Relaxed point defects in SiC (R3m)

Each is one defect in a periodic cell, named by the atoms that it adds and removes. Nearby atoms may have rearranged, and its site needn't be the most stable one. Unless it was free, the lattice is the bulk crystal's, which may come from another functional.

One C vacancy (C71Si72, charge +2), loosely relaxed in r2SCAN:
143
Lattice="-4.6185 -7.9994 0 4.6185 -7.9994 0 1.5395 0.8888 20.1368" pbc="T T T"
C 1.533 -13.331 1.863
C -0.005 -10.667 1.859
C 3.072 -10.667 1.863
C -1.543 -8.001 1.862
C 1.532 -8 1.863
C 4.613 -8 1.859
C -0.006 -5.333 1.864
C 3.073 -5.331 1.863
C 1.536 -2.668 1.863
Si -0.01 -12.441 2.48
Si -1.546 -9.78 2.479
Si 1.527 -9.778 2.479
Si -3.085 -7.11 2.456
Si -0.01 -7.109 2.481
Si 3.065 -7.108 2.457
Si -1.547 -4.446 2.48
Si 1.528 -4.446 2.482
Si -0.008 -1.783 2.456
C -0.018 -12.444 4.385
C -1.555 -9.779 4.384
C 1.522 -9.778 4.384
C -3.09 -7.109 4.393
C -0.018 -7.111 4.387
C 3.053 -7.104 4.396
C -1.555 -4.447 4.385
C 1.522 -4.445 4.389
C -0.014 -1.788 4.395
Si 4.601 -8.001 4.829
Si 1.525 -13.322 4.992
Si -0.012 -10.667 4.999
Si 3.056 -10.672 4.993
Si -1.544 -8.009 4.994
Si 1.516 -8.007 4.997
Si -0.013 -5.334 5.008
Si 3.067 -5.321 5.002
Si 1.539 -2.672 5
C 1.538 -13.35 6.887
C -0.013 -10.668 6.896
C 3.087 -10.67 6.887
C -1.558 -7.99 6.889
C 1.533 -7.988 6.891
C -0.009 -5.334 6.9
C 3.064 -5.338 6.896
C 1.524 -2.667 6.895
Si -1.54 -11.553 7.541
Si 1.517 -11.545 7.55
Si -0.003 -8.904 7.546
Si -1.535 -6.219 7.544
Si 1.525 -6.215 7.545
Si -0.001 -3.568 7.545
Si -0.01 -14.102 7.579
Si -2.971 -8.958 7.585
Si 2.981 -8.941 7.572
C -0.007 -14.238 9.417
C -1.547 -11.557 9.413
C 1.535 -11.557 9.418
C -3.101 -8.881 9.416
C -0.006 -8.887 9.416
C 3.084 -8.883 9.418
C -1.545 -6.223 9.415
C 1.533 -6.222 9.417
C -0.005 -3.558 9.417
Si -0.004 -12.432 10.061
Si -1.529 -9.787 10.061
Si 1.527 -9.783 10.061
Si -3.071 -7.104 10.062
Si -0.002 -7.108 10.06
Si 3.064 -7.106 10.065
Si -1.538 -4.447 10.061
Si 1.534 -4.447 10.062
Si -0.006 -1.793 10.064
C -0.001 -12.448 11.93
C -1.544 -9.776 11.929
C 1.542 -9.776 11.93
C -3.08 -7.112 11.929
C 0 -7.111 11.932
C 3.079 -7.112 11.931
C -1.539 -4.445 11.932
C 1.539 -4.445 11.933
C -0.001 -1.777 11.931
Si 1.546 -13.333 12.568
Si 0.004 -10.667 12.566
Si 3.084 -10.668 12.569
Si -1.535 -7.997 12.568
Si 1.542 -7.998 12.57
Si 4.622 -7.999 12.568
Si 0.004 -5.334 12.569
Si 3.08 -5.334 12.57
Si 1.541 -2.669 12.569
C 1.546 -13.333 14.444
C 0.006 -10.666 14.442
C 3.086 -10.666 14.445
C -1.533 -8 14.443
C 1.547 -8 14.445
C 4.625 -8 14.444
C 0.007 -5.333 14.445
C 3.086 -5.333 14.445
C 1.546 -2.666 14.444
Si 1.551 -11.555 15.079
Si 0.01 -8.888 15.079
Si 3.09 -8.888 15.08
Si -1.529 -6.222 15.079
Si 1.55 -6.222 15.08
Si 4.629 -6.222 15.079
Si 0.011 -3.556 15.08
Si 3.088 -3.555 15.079
Si 1.55 -0.889 15.079
C 1.556 -11.554 16.969
C 0.017 -8.889 16.97
C 3.095 -8.888 16.97
C -1.523 -6.221 16.969
C 1.556 -6.222 16.97
C 4.635 -6.221 16.969
C 0.016 -3.555 16.97
C 3.096 -3.554 16.969
C 1.556 -0.888 16.969
Si 1.551 -13.332 17.589
Si 0.012 -10.666 17.592
Si 3.091 -10.666 17.591
Si -1.528 -7.999 17.589
Si 1.551 -7.999 17.591
Si 4.63 -7.999 17.589
Si 0.012 -5.333 17.59
Si 3.091 -5.333 17.59
Si 1.551 -2.666 17.59
C 1.546 -13.331 19.482
C 0.007 -10.665 19.485
C 3.086 -10.666 19.485
C -1.532 -7.999 19.483
C 1.546 -7.999 19.484
C 4.624 -7.999 19.482
C 0.007 -5.332 19.482
C 3.085 -5.332 19.482
C 1.546 -2.667 19.483
Si 0.001 -12.444 20.097
Si -1.538 -9.778 20.097
Si 1.542 -9.777 20.099
Si -3.077 -7.11 20.089
Si 0.003 -7.109 20.097
Si 3.081 -7.109 20.097
Si -1.536 -4.445 20.097
Si 1.542 -4.444 20.101
Si 0.003 -1.778 20.097

One C vacancy (C71Si72, charge -2), loosely relaxed in r2SCAN:
143
Lattice="-4.6185 -7.9994 0 4.6185 -7.9994 0 1.5395 0.8888 20.1368" pbc="T T T"
C 4.58 -8.013 1.845
C 1.51 -13.355 1.882
C -0.023 -10.672 1.879
C 3.057 -10.68 1.879
C -1.583 -8.001 1.882
C 1.51 -8.001 1.877
C -0.025 -5.34 1.861
C 3.056 -5.339 1.861
C 1.517 -2.672 1.861
Si -0.026 -12.451 2.491
Si -1.568 -9.781 2.49
Si 1.515 -9.782 2.491
Si -3.124 -7.127 2.494
Si -0.035 -7.118 2.488
Si 3.049 -7.12 2.483
Si -1.57 -4.457 2.489
Si 1.513 -4.45 2.482
Si -0.031 -1.784 2.483
C -0.028 -12.448 4.392
C -1.567 -9.782 4.391
C 1.513 -9.781 4.392
C -3.114 -7.119 4.396
C -0.03 -7.114 4.39
C 3.052 -7.114 4.388
C -1.567 -4.452 4.391
C 1.513 -4.448 4.385
C -0.026 -1.781 4.388
Si 1.516 -13.339 5.011
Si -0.021 -10.669 5.011
Si 3.058 -10.671 5.009
Si -1.564 -8.003 5.009
Si 1.517 -8.002 5.009
Si 4.594 -8.004 5.014
Si -0.021 -5.337 5.008
Si 3.057 -5.337 5.01
Si 1.518 -2.67 5.009
C 1.53 -13.332 6.899
C -0.01 -10.666 6.9
C 3.069 -10.667 6.898
C -1.549 -8 6.898
C 1.53 -8 6.898
C 4.607 -8 6.902
C -0.007 -5.332 6.894
C 3.069 -5.332 6.898
C 1.53 -2.667 6.898
Si -0.004 -14.22 7.529
Si -1.544 -11.554 7.529
Si 1.535 -11.554 7.53
Si -3.082 -8.887 7.528
Si -0.004 -8.888 7.53
Si 3.073 -8.888 7.529
Si -1.54 -6.22 7.525
Si 1.535 -6.221 7.527
Si -0.004 -3.555 7.527
C 0.009 -14.215 9.41
C -1.532 -11.551 9.412
C 1.546 -11.549 9.413
C -3.069 -8.883 9.41
C 0.009 -8.886 9.413
C 3.086 -8.885 9.411
C -1.524 -6.215 9.4
C 1.548 -6.218 9.407
C 0.007 -3.551 9.407
Si -1.526 -9.772 10.05
Si -3.056 -7.098 10.038
Si 0.014 -7.106 10.045
Si 3.092 -7.104 10.044
Si -1.527 -4.44 10.045
Si 1.55 -4.44 10.045
Si 0.015 -1.773 10.044
Si 0.013 -12.438 10.05
Si 1.554 -9.771 10.053
C 0.021 -12.431 11.928
C -1.515 -9.769 11.928
C 1.568 -9.766 11.932
C -3.04 -7.089 11.904
C 0.027 -7.104 11.92
C 3.107 -7.098 11.916
C -1.517 -4.43 11.92
C 1.558 -4.436 11.919
C 0.029 -1.766 11.914
Si 4.663 -7.98 12.537
Si 1.57 -13.316 12.561
Si 0.032 -10.652 12.572
Si 3.118 -10.648 12.574
Si -1.507 -7.988 12.564
Si 1.579 -7.987 12.575
Si 0.026 -5.325 12.564
Si 3.102 -5.323 12.562
Si 1.565 -2.659 12.564
C 1.577 -13.302 14.44
C 0.044 -10.646 14.448
C 3.137 -10.647 14.438
C -1.492 -7.991 14.442
C 1.59 -7.978 14.444
C 4.709 -7.957 14.363
C 0.03 -5.326 14.437
C 3.105 -5.317 14.432
C 1.573 -2.66 14.434
Si 1.603 -11.517 15.092
Si 0.064 -8.862 15.098
Si 3.207 -8.831 15.097
Si -1.511 -6.212 15.078
Si 1.572 -6.212 15.092
Si 4.654 -6.208 15.079
Si 0.036 -3.551 15.091
Si 3.12 -3.539 15.085
Si 1.573 -0.874 15.084
C 4.594 -6.237 16.936
C 1.5 -0.904 16.945
C 1.624 -11.486 16.982
C 0.068 -8.855 16.985
C -1.535 -6.227 16.966
C 1.539 -6.173 16.972
C 0.059 -3.607 16.97
C 3.129 -3.533 16.975
Si 4.132 -8.335 17.464
Si 1.528 -13.35 17.577
Si 0.051 -10.634 17.588
Si -1.573 -8.011 17.574
Si 0.002 -5.347 17.591
Si 3.101 -5.33 17.572
Si 1.556 -2.655 17.572
Si 3.249 -10.587 17.669
Si 1.665 -7.931 17.663
C 1.513 -13.355 19.476
C -0.004 -10.667 19.487
C -1.575 -8.008 19.474
C 4.544 -8.043 19.462
C -0.021 -5.345 19.492
C 3.066 -5.342 19.481
C 1.526 -2.673 19.481
C 3.065 -10.716 19.559
C 1.486 -7.985 19.557
Si 6.08 -7.152 20.049
Si 3.047 -12.475 20.117
Si 1.528 -9.78 20.117
Si 4.589 -9.786 20.109
Si -0.046 -7.119 20.117
Si 3.053 -7.129 20.107
Si 1.52 -4.452 20.093
Si 4.599 -4.453 20.093
Si 3.058 -1.783 20.093

One C vacancy (C71Si72, charge -1, atomic moments summing to 0.4 μB), loosely relaxed in r2SCAN:
143
Lattice="-4.6185 -7.9994 0 4.6185 -7.9994 0 1.5395 0.8888 20.1368" pbc="T T T"
Si -1.516 -2.682 -0.001
C 1.544 -13.346 1.868
C 0.007 -10.67 1.864
C 3.092 -10.679 1.885
C -1.538 -8.005 1.86
C 1.543 -8.008 1.867
C 4.626 -8.005 1.865
C 0.004 -5.342 1.862
C 3.084 -5.339 1.858
C 1.547 -2.672 1.862
Si 0.001 -12.449 2.486
Si -1.537 -9.78 2.487
Si 1.541 -9.784 2.493
Si -3.079 -7.12 2.493
Si -0.003 -7.12 2.488
Si 3.079 -7.118 2.486
Si -1.54 -4.456 2.496
Si 1.539 -4.451 2.487
Si 0.004 -1.782 2.495
C -0.013 -12.447 4.384
C -1.552 -9.781 4.385
C 1.527 -9.781 4.39
C -3.092 -7.115 4.389
C -0.013 -7.115 4.386
C 3.066 -7.114 4.385
C -1.552 -4.451 4.391
C 1.526 -4.447 4.385
C -0.011 -1.78 4.39
Si 1.527 -13.337 5.011
Si -0.012 -10.669 5.009
Si 3.07 -10.669 5.011
Si -1.551 -8.002 5.009
Si 1.529 -8.001 5.01
Si 4.609 -8.001 5.012
Si -0.01 -5.337 5.01
Si 3.068 -5.335 5.009
Si 1.531 -2.668 5.01
C 1.523 -13.329 6.897
C -0.016 -10.664 6.897
C 3.064 -10.664 6.899
C -1.555 -7.998 6.895
C 1.525 -7.997 6.898
C 4.603 -7.997 6.899
C -0.015 -5.33 6.897
C 3.064 -5.33 6.897
C 1.524 -2.664 6.898
Si -0.013 -14.217 7.528
Si -1.553 -11.551 7.528
Si 1.525 -11.551 7.528
Si -3.091 -8.884 7.528
Si -0.014 -8.885 7.525
Si 3.066 -8.885 7.53
Si -1.554 -6.218 7.523
Si 1.526 -6.218 7.527
Si -0.013 -3.552 7.529
C -0.015 -14.214 9.412
C -1.553 -11.548 9.413
C 1.523 -11.547 9.411
C -3.093 -8.88 9.413
C -0.015 -8.883 9.408
C 3.065 -8.882 9.413
C -1.557 -6.213 9.402
C 1.524 -6.215 9.41
C -0.017 -3.549 9.414
Si -0.011 -12.436 10.047
Si -1.551 -9.769 10.045
Si 1.527 -9.769 10.046
Si -3.091 -7.1 10.046
Si -0.019 -7.101 10.035
Si 3.067 -7.102 10.044
Si -1.556 -4.438 10.045
Si 1.527 -4.437 10.044
Si -0.01 -1.771 10.046
C -0.012 -12.433 11.929
C -1.551 -9.768 11.927
C 1.53 -9.765 11.923
C -3.097 -7.099 11.927
C -0.023 -7.096 11.906
C 3.066 -7.101 11.922
C -1.557 -4.432 11.924
C 1.527 -4.435 11.925
C -0.01 -1.769 11.926
Si 1.52 -7.981 12.543
Si 1.53 -13.321 12.566
Si -0.003 -10.653 12.561
Si 3.074 -10.65 12.567
Si -1.553 -7.987 12.554
Si 4.602 -7.995 12.569
Si -0.014 -5.322 12.555
Si 3.071 -5.326 12.561
Si 1.533 -2.658 12.563
C 0.007 -10.655 14.44
C 3.083 -10.658 14.437
C -1.554 -7.989 14.436
C 1.497 -7.963 14.39
C 4.611 -7.994 14.441
C -0.011 -5.318 14.433
C 3.08 -5.328 14.439
C 1.543 -2.661 14.443
C 1.528 -13.32 14.456
Si 1.565 -11.53 15.089
Si -0.004 -8.87 15.066
Si 3.015 -8.846 15.11
Si -1.542 -6.212 15.074
Si 1.531 -6.207 15.066
Si 4.615 -6.239 15.09
Si 3.095 -3.552 15.078
Si 0.003 -3.543 15.082
Si 1.531 -0.884 15.084
C 1.544 -6.191 16.949
C 1.636 -11.472 16.98
C 0.024 -8.873 16.956
C 4.604 -6.314 16.978
C -1.523 -6.221 16.965
C 0.069 -3.586 16.967
C 3.145 -3.567 16.972
C 1.573 -0.91 16.969
Si 1.619 -7.983 17.523
Si 1.563 -13.339 17.597
Si 0.057 -10.646 17.586
Si 3.296 -10.516 17.643
Si 4.531 -8.247 17.642
Si -1.522 -7.999 17.586
Si 3.1 -5.359 17.583
Si 0.018 -5.339 17.587
Si 1.59 -2.687 17.584
C 1.556 -13.341 19.484
C 0.027 -10.668 19.481
C 3.114 -10.683 19.527
C -1.524 -8.006 19.479
C 1.557 -8.004 19.481
C 4.641 -8.022 19.525
C 0.018 -5.342 19.482
C 3.098 -5.348 19.48
C 1.567 -2.679 19.486
Si 0.012 -12.45 20.099
Si -1.519 -9.784 20.103
Si 1.564 -9.777 20.102
Si -3.07 -7.123 20.103
Si 0.018 -7.123 20.092
Si 3.09 -7.129 20.104
Si -1.525 -4.455 20.108
Si 1.555 -4.458 20.104

One Si vacancy (C72Si71, charge -4), loosely relaxed in r2SCAN:
143
Lattice="-4.6185 -7.9994 0 4.6185 -7.9994 0 1.5395 0.8888 20.1368" pbc="T T T"
Si 1.542 -13.324 0.002
Si 0.009 -10.666 0.038
Si -1.526 -8.009 0.003
Si 1.543 -8.011 0.047
Si 4.611 -8.008 0.002
Si 0.012 -5.331 0.006
Si 3.074 -5.332 0.001
Si 1.542 -2.679 0.003
Si 3.077 -10.667 0.05
C -0.125 -10.729 1.813
C 1.521 -7.88 1.822
C -1.456 -2.728 1.822
C 1.528 -13.331 1.873
C -1.548 -8.002 1.873
C 4.608 -8 1.873
C -0.024 -5.341 1.884
C 3.08 -5.341 1.88
C 1.528 -2.652 1.882
Si -0.007 -12.393 2.479
Si -1.51 -9.799 2.477
Si -3.093 -7.11 2.485
Si 0.031 -7.137 2.475
Si 3.019 -7.149 2.478
Si -1.555 -4.383 2.473
Si 1.52 -4.444 2.479
Si -0.074 -1.805 2.473
C -0.026 -12.439 4.385
C -1.563 -9.777 4.385
C -3.102 -7.108 4.389
C -0.022 -7.108 4.387
C 3.053 -7.109 4.387
C -1.563 -4.439 4.388
C 1.515 -4.441 4.39
C -0.027 -1.778 4.387
C 1.515 -9.773 4.539
Si 1.52 -13.317 4.986
Si 0.022 -10.637 4.977
Si 3.015 -10.638 4.974
Si -1.548 -8.002 4.986
Si 1.518 -8.045 4.976
Si 4.589 -8.003 4.986
Si -0.028 -5.333 4.99
Si 3.063 -5.334 4.99
Si 1.517 -2.656 4.99
C 1.52 -13.326 6.896
C -0.039 -10.671 6.912
C 3.079 -10.674 6.917
C -1.557 -7.995 6.896
C 1.518 -7.972 6.916
C 4.598 -7.996 6.896
C -0.016 -5.326 6.9
C 3.056 -5.327 6.901
C 1.519 -2.666 6.901
Si -0.016 -14.216 7.507
Si -1.555 -11.549 7.52
Si 1.525 -11.54 7.506
Si -3.094 -8.885 7.507
Si -0.007 -8.888 7.506
Si 3.055 -8.889 7.507
Si -1.553 -6.216 7.507
Si 1.523 -6.218 7.52
Si -0.017 -3.551 7.521
C -0.01 -14.217 9.409
C -1.553 -11.555 9.424
C 1.529 -11.551 9.414
C -3.089 -8.885 9.409
C -0.01 -8.884 9.414
C 3.069 -8.884 9.414
C -1.549 -6.218 9.41
C 1.532 -6.212 9.423
C -0.003 -3.554 9.425
Si -0.006 -12.44 10.033
Si -1.544 -9.775 10.032
Si 1.535 -9.774 10.031
Si -3.084 -7.108 10.03
Si -0.003 -7.107 10.032
Si 3.074 -7.107 10.033
Si -1.544 -4.44 10.033
Si 1.537 -4.441 10.048
Si -0.005 -1.775 10.033
C 0.001 -12.444 11.927
C -1.539 -9.776 11.926
C 1.542 -9.776 11.926
C -3.078 -7.11 11.924
C 0.002 -7.11 11.927
C 3.081 -7.112 11.926
C -1.538 -4.443 11.928
C 1.54 -4.444 11.937
C 0 -1.776 11.926
Si 1.547 -13.333 12.554
Si 0.008 -10.665 12.552
Si 3.086 -10.665 12.555
Si -1.533 -7.999 12.553
Si 1.547 -8 12.555
Si 4.625 -8 12.554
Si 0.005 -5.334 12.557
Si 3.085 -5.336 12.554
Si 1.544 -2.666 12.554
C 1.554 -13.337 14.441
C 0.015 -10.668 14.436
C 3.093 -10.669 14.443
C -1.526 -8.002 14.441
C 1.553 -8.003 14.443
C 4.633 -8.003 14.442
C 0.012 -5.337 14.443
C 3.093 -5.338 14.437
C 1.552 -2.668 14.438
Si 1.557 -11.559 15.083
Si 0.017 -8.893 15.084
Si 3.098 -8.892 15.087
Si -1.521 -6.226 15.086
Si 1.558 -6.225 15.084
Si 4.637 -6.225 15.085
Si 0.019 -3.559 15.084
Si 3.097 -3.559 15.074
Si 1.558 -0.893 15.085
C 3.105 -3.561 16.942
C 1.566 -11.56 16.966
C 0.026 -8.893 16.967
C 3.104 -8.894 16.971
C -1.514 -6.227 16.972
C 1.564 -6.228 16.967
C 4.645 -6.228 16.967
C 0.024 -3.56 16.967
C 1.565 -0.894 16.967
Si 1.557 -13.336 17.619
Si 0.013 -10.675 17.609
Si 3.099 -10.671 17.627
Si -1.52 -8.007 17.62
Si 1.56 -8.005 17.627
Si 4.638 -8.005 17.628
Si 0.022 -5.336 17.62
Si 3.099 -5.331 17.611
Si 1.566 -2.676 17.612
C 1.548 -13.336 19.49
C 0.005 -10.672 19.463
C 3.086 -10.668 19.487
C -1.53 -8.002 19.491
C 1.55 -8.005 19.487
C 4.626 -8.003 19.487
C 0.008 -5.337 19.492
C 3.09 -5.333 19.465
C 1.553 -2.672 19.463

One Si vacancy (C72Si71, charge -2, atomic moments summing to 1.1 μB), relaxed in r2SCAN:
143
Lattice="-4.6185 -7.9994 0 4.6185 -7.9994 0 1.5395 0.8888 20.1368" pbc="T T T"
C 1.54 -13.332 1.865
C -0.002 -10.665 1.861
C 3.077 -10.677 1.877
C -1.541 -7.996 1.866
C 1.526 -7.991 1.878
C 4.629 -7.991 1.878
C -0.004 -5.333 1.865
C 3.077 -5.333 1.862
C 1.536 -2.664 1.862
Si -0.006 -12.443 2.481
Si -1.546 -9.775 2.481
Si 1.538 -9.773 2.48
Si -3.085 -7.11 2.49
Si -0.006 -7.11 2.489
Si 3.073 -7.116 2.481
Si -1.546 -4.442 2.488
Si 1.532 -4.444 2.481
Si -0.012 -1.773 2.481
C -0.015 -12.444 4.386
C -1.554 -9.776 4.386
C 1.524 -9.777 4.389
C -3.09 -7.108 4.394
C -0.018 -7.109 4.394
C 3.064 -7.11 4.39
C -1.555 -4.447 4.393
C 1.524 -4.444 4.386
C -0.014 -1.777 4.389
Si 1.529 -13.332 5.01
Si -0.011 -10.665 5.005
Si 3.068 -10.666 5.005
Si -1.55 -7.998 5.01
Si 1.528 -7.999 5.006
Si 4.608 -7.999 5.006
Si -0.012 -5.333 5.009
Si 3.068 -5.333 5.006
Si 1.528 -2.666 5.005
C 1.529 -13.332 6.901
C -0.01 -10.666 6.898
C 3.069 -10.666 6.898
C -1.549 -8 6.901
C 1.53 -8 6.898
C 4.609 -7.999 6.9
C -0.009 -5.333 6.899
C 3.069 -5.332 6.898
C 1.53 -2.667 6.897
Si -0.007 -14.221 7.528
Si -1.546 -11.554 7.526
Si 1.533 -11.554 7.527
Si -3.085 -8.889 7.527
Si -0.006 -8.889 7.527
Si 3.073 -8.888 7.527
Si -1.546 -6.221 7.527
Si 1.534 -6.222 7.526
Si -0.006 -3.554 7.526
C -0.005 -14.221 9.412
C -1.544 -11.555 9.411
C 1.535 -11.555 9.411
C -3.083 -8.889 9.412
C -0.005 -8.889 9.412
C 3.074 -8.888 9.411
C -1.545 -6.222 9.41
C 1.536 -6.222 9.409
C -0.004 -3.555 9.409
Si -0.001 -12.443 10.048
Si -1.54 -9.777 10.048
Si 1.538 -9.777 10.048
Si -3.081 -7.111 10.048
Si -0.001 -7.109 10.044
Si 3.078 -7.111 10.048
Si -1.54 -4.444 10.044
Si 1.537 -4.445 10.045
Si -0.001 -1.777 10.048
C -0.001 -12.443 11.926
C -1.54 -9.777 11.926
C 1.538 -9.777 11.926
C -3.08 -7.111 11.924
C 0 -7.109 11.919
C 3.08 -7.111 11.924
C -1.539 -4.445 11.92
C 1.539 -4.445 11.92
C 0 -1.777 11.923
Si 1.545 -13.333 12.566
Si 0.003 -10.666 12.572
Si 3.084 -10.668 12.565
Si -1.536 -7.997 12.566
Si 1.542 -7.997 12.565
Si 4.623 -8 12.577
Si 0.004 -5.332 12.565
Si 3.08 -5.333 12.568
Si 1.541 -2.668 12.567
C 1.551 -13.334 14.432
C 0.005 -10.666 14.448
C 3.087 -10.671 14.43
C -1.532 -7.993 14.431
C 1.542 -7.995 14.43
C 4.629 -8 14.448
C 0.006 -5.332 14.441
C 3.08 -5.333 14.432
C 1.543 -2.672 14.431
Si 1.552 -11.559 15.091
Si 0.007 -8.882 15.093
Si 3.091 -8.886 15.09
Si -1.533 -6.224 15.084
Si 1.553 -6.223 15.082
Si 4.627 -6.223 15.106
Si 0.011 -3.55 15.083
Si 3.083 -3.557 15.097
Si 1.553 -0.892 15.117
C 2.95 -8.966 16.905
C 4.626 -6.059 16.914
C 1.699 -0.976 16.916
C 1.564 -11.556 16.976
C 0.021 -8.877 16.977
C -1.522 -6.221 16.972
C 1.553 -6.217 16.969
C 0.019 -3.556 16.97
C 3.086 -3.563 16.98
Si 1.535 -13.359 17.597
Si 0.007 -10.665 17.585
Si 3.11 -10.645 17.598
Si -1.56 -8.009 17.591
Si 1.573 -7.994 17.597
Si 0.011 -5.331 17.589
Si 3.109 -5.349 17.592
Si 1.551 -2.635 17.588
C 1.554 -13.333 19.491
C 0.009 -10.664 19.485
C 3.095 -10.664 19.49
C -1.528 -7.993 19.489
C 1.552 -7.992 19.49
C 0.01 -5.331 19.485
C 3.086 -5.333 19.489
C 1.547 -2.667 19.488
C 4.633 -7.995 19.616
Si 0.005 -12.448 20.094
Si -1.541 -9.771 20.094
Si 1.55 -9.772 20.094
Si 4.629 -9.739 20.084
Si 0.005 -7.112 20.099
Si 3.117 -7.124 20.085
Si 6.135 -7.127 20.086
Si -1.536 -4.441 20.099
Si 1.549 -4.439 20.098

One Si vacancy (C72Si71, charge -3, atomic moments summing to 0.6 μB), loosely relaxed in r2SCAN:
143
Lattice="-4.6185 -7.9994 0 4.6185 -7.9994 0 1.5395 0.8888 20.1368" pbc="T T T"
C 1.539 -13.333 1.865
C -0.003 -10.664 1.864
C 3.075 -10.683 1.888
C -1.544 -7.995 1.866
C 1.518 -7.988 1.888
C 4.628 -7.99 1.882
C -0.006 -5.333 1.865
C 3.076 -5.333 1.862
C 1.534 -2.664 1.862
Si -0.007 -12.444 2.477
Si -1.549 -9.774 2.477
Si 1.538 -9.771 2.479
Si -3.089 -7.11 2.487
Si -0.008 -7.109 2.487
Si 3.071 -7.118 2.478
Si -1.547 -4.443 2.487
Si 1.529 -4.443 2.475
Si -0.016 -1.772 2.477
C -0.016 -12.443 4.386
C -1.557 -9.775 4.386
C 1.52 -9.777 4.391
C -3.092 -7.106 4.396
C -0.022 -7.108 4.396
C 3.061 -7.108 4.392
C -1.558 -4.449 4.395
C 1.522 -4.443 4.385
C -0.017 -1.777 4.391
Si 1.528 -13.332 5.011
Si -0.014 -10.664 5.004
Si 3.064 -10.667 5.003
Si -1.553 -7.996 5.01
Si 1.523 -7.998 5.003
Si 4.606 -7.997 5.004
Si -0.015 -5.332 5.007
Si 3.065 -5.332 5.003
Si 1.525 -2.665 5.003
C 1.524 -13.33 6.901
C -0.013 -10.665 6.897
C 3.066 -10.664 6.896
C -1.552 -8 6.9
C 1.528 -7.999 6.897
C 4.606 -7.998 6.9
C -0.012 -5.331 6.896
C 3.066 -5.332 6.896
C 1.527 -2.665 6.896
Si -0.009 -14.219 7.529
Si -1.548 -11.553 7.526
Si 1.531 -11.553 7.527
Si -3.087 -8.888 7.528
Si -0.008 -8.887 7.527
Si 3.069 -8.888 7.528
Si -1.548 -6.22 7.526
Si 1.53 -6.221 7.524
Si -0.01 -3.555 7.524
C -0.006 -14.22 9.41
C -1.546 -11.555 9.409
C 1.534 -11.554 9.41
C -3.085 -8.888 9.41
C -0.005 -8.887 9.41
C 3.072 -8.889 9.41
C -1.546 -6.221 9.407
C 1.534 -6.222 9.404
C -0.007 -3.554 9.404
Si -0.001 -7.108 10.046
Si -1.54 -4.444 10.045
Si 1.536 -4.445 10.045
Si -0.003 -12.442 10.051
Si -1.541 -9.777 10.051
Si 1.537 -9.777 10.052
Si -3.082 -7.111 10.05
Si 3.077 -7.11 10.051
Si -0.001 -1.778 10.05
C 0 -12.444 11.926
C -1.539 -9.778 11.926
C 1.539 -9.778 11.927
C -3.079 -7.112 11.92
C 0.002 -7.11 11.916
C 3.08 -7.111 11.92
C -1.537 -4.444 11.917
C 1.54 -4.445 11.913
C 0.001 -1.779 11.919
Si 1.548 -13.335 12.571
Si 0.003 -10.667 12.581
Si 3.087 -10.668 12.571
Si -1.534 -7.995 12.57
Si 1.544 -7.996 12.571
Si 4.622 -8.001 12.578
Si 0.007 -5.333 12.569
Si 3.079 -5.335 12.571
Si 1.54 -2.671 12.572
C 1.555 -13.338 14.428
C 3.088 -10.673 14.433
C -1.53 -7.99 14.428
C 1.544 -7.997 14.433
C 4.634 -7.999 14.438
C 0.009 -5.333 14.443
C 3.083 -5.335 14.429
C 1.544 -2.672 14.429
C 0.005 -10.667 14.455
Si 1.553 -11.565 15.1
Si 0.003 -8.881 15.105
Si 3.102 -8.883 15.089
Si -1.532 -6.225 15.087
Si 1.558 -6.223 15.086
Si 4.632 -6.224 15.123
Si 3.081 -3.56 15.112
Si 0.016 -3.549 15.086
Si 1.56 -0.892 15.137
C 2.958 -8.965 16.902
C 4.634 -6.075 16.907
C 1.699 -0.97 16.903
C 1.575 -11.55 16.982
C 0.033 -8.87 16.989
C -1.515 -6.219 16.973
C 1.562 -6.215 16.972
C 0.027 -3.555 16.972
C 3.081 -3.569 16.995
Si 1.525 -13.369 17.582
Si 0.006 -10.665 17.583
Si 3.121 -10.642 17.6
Si -1.571 -8.02 17.575
Si 1.582 -7.992 17.598
Si 3.134 -5.357 17.583
Si 0.016 -5.331 17.585
Si 1.56 -2.611 17.577
C 1.555 -13.338 19.486
C 0.01 -10.664 19.488
C 3.098 -10.664 19.495
C -1.531 -7.992 19.486
C 1.556 -7.992 19.495
C 0.013 -5.331 19.486
C 3.089 -5.338 19.491
C 1.546 -2.664 19.49
C 4.626 -8.001 19.62
Si 0.006 -12.453 20.087
Si -1.544 -9.769 20.087
Si 1.552 -9.772 20.09
Si 4.631 -9.724 20.084
Si 0.003 -7.115 20.092
Si 3.132 -7.133 20.088
Si 6.117 -7.139 20.075
Si -1.539 -4.443 20.092
Si 1.554 -4.437 20.09
